Relaxed surfaces of Y3Ga4Ge2Cd2 (P-3m1)

Miller indices refer to the conventional cell with roughly a = 4.3 Å, c = 15.3 Å. A slab's termination, or an adsorbate's site, needn't be the most stable one. Unless it was free, the lattice is the bulk crystal's, which may come from another functional.

A (0001) slab (2 Cd, 4 Ga, 2 Ge and 3 Y atoms), relaxed in RPBE:
11
Lattice="4.3832 0 0 -2.1916 3.796 0 0 0 28.5173" pbc="T T F"
Cd 0 2.531 7.996
Ge 2.192 1.265 8.742
Y 0 0 10.203
Ga 0 2.531 12.132
Ga 2.192 1.265 12.526
Y 0 0 14.259
Ga 0 2.531 15.991
Ga 2.192 1.265 16.386
Y 0 0 18.314
Ge 0 2.531 19.776
Cd 2.192 1.265 20.521

A (0001) slab with O added as an adsorbate (6 Cd, 12 Ga, 6 Ge, 1 O and 9 Y atoms), relaxed in RPBE with the first 24 atoms held:
34
Lattice="0 7.5919 0 -6.5748 3.796 0 0 0 28.5173" pbc="T T F"
Cd -4.383 2.531 6.746
Cd 0 2.531 6.746
Cd -2.192 6.327 6.746
Ge -2.192 1.265 7.492
Ge -4.383 5.061 7.492
Ge 0 5.061 7.492
Y 0 0 8.953
Y -2.192 3.796 8.953
Y -4.383 7.592 8.953
Ga -4.383 2.531 10.882
Ga 0 2.531 10.882
Ga -2.192 6.327 10.882
Ga -2.192 1.265 11.276
Ga -4.383 5.061 11.276
Ga 0 5.061 11.276
Y 0 0 13.009
Y -2.192 3.796 13.009
Y -4.383 7.592 13.009
Ga -4.383 2.531 14.741
Ga 0 2.531 14.741
Ga -2.192 6.327 14.741
Ga -2.192 1.265 15.136
Ga -4.383 5.061 15.136
Ga 0 5.061 15.136
Y -2.192 3.906 16.997
Y -0.096 7.537 16.997
Y -4.301 7.544 17.101
Ge -0.048 2.548 18.324
Ge -4.422 2.564 18.324
Ge -2.106 6.277 18.939
Cd -2.233 1.354 19.158
Cd -4.481 5.052 19.158
Cd -6.252 8.671 19.588
O -1.359 5.846 20.539

A (0001) slab (6 Cd, 12 Ga, 6 Ge and 9 Y atoms), relaxed in RPBE with the first 24 atoms held:
33
Lattice="0 7.5919 0 -6.5748 3.796 0 0 0 28.5173" pbc="T T F"
Cd -4.383 2.531 6.746
Cd 0 2.531 6.746
Cd -2.192 6.327 6.746
Ge -2.192 1.265 7.492
Ge -4.383 5.061 7.492
Ge 0 5.061 7.492
Y 0 0 8.953
Y -2.192 3.796 8.953
Y -4.383 7.592 8.953
Ga -4.383 2.531 10.882
Ga 0 2.531 10.882
Ga -2.192 6.327 10.882
Ga -2.192 1.265 11.276
Ga -4.383 5.061 11.276
Ga 0 5.061 11.276
Y 0 0 13.009
Y -2.192 3.796 13.009
Y -4.383 7.592 13.009
Ga -4.383 2.531 14.741
Ga 0 2.531 14.741
Ga -2.192 6.327 14.741
Ga -2.192 1.265 15.136
Ga -4.383 5.061 15.136
Ga 0 5.061 15.136
Y -6.563 3.792 17.063
Y -2.201 3.791 17.062
Y -4.381 7.604 17.063
Ge -6.574 6.329 18.523
Ge -2.189 6.326 18.523
Ge -4.381 2.532 18.553
Cd -2.18 1.262 19.277
Cd -4.38 5.073 19.277
Cd -0.007 5.058 19.269
